Relaxed structures from a DFT study of PH3 adsorbed on bare C54-TiSi2(001)

They can include metastable forms and reference structures, such as a clean host or a free molecule. Learned potentials proposed many of the starting structures, and made any amorphous part.

A slab (H3PSi64Ti32), relaxed in optB88-vdW with the first 48 atoms held:
100
Lattice="12.6778 0 0 -1.7814 12.6219 0 0 0 23.2392" pbc="T T F"
Si 5.014 0.257 5.052
Ti 2.265 0.789 5.052
Si 12.195 1.321 5.052
Si 9.545 1.835 5.052
Ti 6.797 2.366 5.052
Si 4.05 2.899 5.052
Si 1.398 3.412 5.052
Ti 11.329 3.945 5.052
Si 8.581 4.476 5.052
Si 5.93 4.99 5.052
Ti 3.183 5.522 5.052
Si 0.434 6.054 5.052
Si 10.462 6.568 5.052
Ti 7.714 7.1 5.052
Si 4.966 7.632 5.052
Si 2.316 8.146 5.052
Ti -0.433 8.677 5.052
Si 9.498 9.21 5.052
Si 6.847 9.723 5.052
Ti 4.099 10.256 5.052
Si 1.351 10.787 5.052
Si -1.299 11.3 5.052
Ti 8.631 11.833 5.052
Si 5.883 12.365 5.052
Ti 0 0 7.201
Si 9.93 0.532 7.201
Si 7.279 1.046 7.201
Ti 4.532 1.578 7.201
Si 1.783 2.11 7.201
Si 11.811 2.623 7.201
Ti 9.063 3.156 7.201
Si 6.315 3.688 7.201
Si 3.665 4.201 7.201
Ti 0.916 4.733 7.201
Si 10.847 5.265 7.201
Si 8.196 5.779 7.201
Ti 5.448 6.311 7.201
Si 2.701 6.843 7.201
Si 0.049 7.357 7.201
Ti 9.98 7.889 7.201
Si 7.231 8.421 7.201
Si 4.581 8.934 7.201
Ti 1.834 9.466 7.201
Si -0.914 9.999 7.201
Si 9.113 10.512 7.201
Ti 6.364 11.045 7.201
Si 3.617 11.576 7.201
Si 0.966 12.089 7.201
Si 9.984 4.221 9.338
Si 1.867 5.747 9.347
Ti 11.772 6.324 9.317
Si 6.355 7.396 9.348
Si 0.909 8.4 9.343
Ti 8.169 9.464 9.325
Si 2.759 10.514 9.344
Ti 4.557 12.62 9.345
Si 3.566 0.549 9.35
Si 0.918 1.088 9.401
Ti 10.87 1.583 9.442
Si 8.162 2.081 9.374
Si 5.515 2.563 9.375
Ti 2.759 3.142 9.431
Si -0.035 3.741 9.417
Si 4.544 5.237 9.359
Si 9.032 6.897 9.375
Ti 3.646 7.887 9.434
Si 10.917 8.896 9.367
Si 5.419 10.052 9.369
Ti 0.021 11.038 9.408
Si 9.977 11.568 9.353
Si 7.311 12.045 9.378
Ti 7.271 4.734 9.459
Ti 2.17 11.825 11.439
Si 11.39 0.05 11.491
Ti 8.629 0.708 11.485
Si 7.874 3.2 11.541
Ti 5.181 3.932 11.45
Si 1.999 4.527 11.463
Ti 9.487 5.553 11.453
Si 4.181 6.344 11.517
Si 6.75 6.331 11.506
Ti 1.434 7.083 11.465
Si 11.336 7.58 11.542
Ti 5.842 8.754 11.471
Si 3.095 9.382 11.494
Si 0.539 9.541 11.48
Ti 10.504 10.216 11.473
Si -0.476 12.529 11.505
Ti 0.309 2.382 11.61
Si 10.429 3.064 11.577
Si -0.559 5.244 11.629
Si 8.622 8.264 11.578
Si 7.771 10.671 11.559
Si 4.913 11.398 11.584
Si 5.886 1.122 11.661
Si 3.484 1.863 11.714
H 11.41 2.572 12.804
P 2.044 2.193 13.496
H 2.223 1.075 14.361
H 2.454 3.226 14.397

A slab (H3PSi64Ti32), relaxed in RPBE with the first 48 atoms held:
100
Lattice="12.7079 0 0 -1.7856 12.6519 0 0 0 23.2944" pbc="T T F"
Si 5.026 0.257 5.064
Ti 2.271 0.791 5.064
Si 12.225 1.324 5.064
Si 9.568 1.839 5.064
Ti 6.813 2.372 5.064
Si 4.059 2.906 5.064
Si 1.402 3.42 5.064
Ti 11.355 3.954 5.064
Si 8.602 4.487 5.064
Si 5.944 5.002 5.064
Ti 3.19 5.535 5.064
Si 0.435 6.069 5.064
Si 10.486 6.583 5.064
Ti 7.733 7.117 5.064
Si 4.978 7.65 5.064
Si 2.321 8.165 5.064
Ti -0.433 8.698 5.064
Si 9.52 9.232 5.064
Si 6.863 9.746 5.064
Ti 4.109 10.28 5.064
Si 1.354 10.813 5.064
Si -1.302 11.327 5.064
Ti 8.651 11.861 5.064
Si 5.896 12.395 5.064
Ti 0 0 7.218
Si 9.954 0.534 7.218
Si 7.296 1.048 7.218
Ti 4.542 1.582 7.218
Si 1.788 2.115 7.218
Si 11.839 2.629 7.218
Ti 9.085 3.163 7.218
Si 6.33 3.697 7.218
Si 3.673 4.211 7.218
Ti 0.919 4.744 7.218
Si 10.872 5.278 7.218
Si 8.216 5.792 7.218
Ti 5.461 6.326 7.218
Si 2.707 6.86 7.218
Si 0.05 7.374 7.218
Ti 10.003 7.908 7.218
Si 7.249 8.441 7.218
Si 4.592 8.955 7.218
Ti 1.838 9.489 7.218
Si -0.917 10.023 7.218
Si 9.134 10.537 7.218
Ti 6.38 11.071 7.218
Si 3.626 11.604 7.218
Si 0.968 12.118 7.218
Ti 11.799 6.34 9.342
Si 3.581 0.542 9.381
Si 0.916 1.083 9.419
Si 8.174 2.085 9.393
Si 5.523 2.575 9.409
Si -0.035 3.751 9.448
Si 10.012 4.229 9.369
Si 4.545 5.256 9.381
Si 1.868 5.772 9.381
Si 9.049 6.905 9.404
Si 6.379 7.412 9.371
Ti 3.654 7.908 9.442
Si 0.903 8.422 9.372
Si 10.949 8.924 9.403
Ti 8.191 9.485 9.357
Si 5.429 10.064 9.402
Si 2.773 10.54 9.369
Ti 0.025 11.068 9.424
Si 9.998 11.586 9.378
Si 7.335 12.078 9.403
Ti 4.566 12.65 9.372
Ti 10.893 1.587 9.465
Ti 2.759 3.149 9.467
Ti 7.285 4.741 9.477
Si 11.43 0.068 11.51
Ti 8.659 0.721 11.534
Ti 5.133 3.947 11.499
Si 2.074 4.557 11.508
Ti 9.513 5.56 11.506
Si 6.769 6.313 11.521
Si 4.18 6.396 11.531
Ti 1.412 7.107 11.523
Ti 5.869 8.754 11.53
Si 3.109 9.379 11.515
Si 0.529 9.592 11.505
Ti 10.515 10.246 11.535
Ti 2.224 11.852 11.496
Si -0.439 12.553 11.53
Si 5.891 1.222 11.626
Si 10.479 3.064 11.61
Si 7.867 3.211 11.557
Si -0.541 5.194 11.613
Si 11.351 7.584 11.566
Si 8.665 8.256 11.591
Si 7.75 10.733 11.565
Si 4.991 11.401 11.576
Si 3.39 1.831 11.721
Ti 0.347 2.398 11.654
H 11.447 2.561 12.851
P 2.054 2.215 13.581
H 2.224 1.082 14.437
H 2.497 3.229 14.49
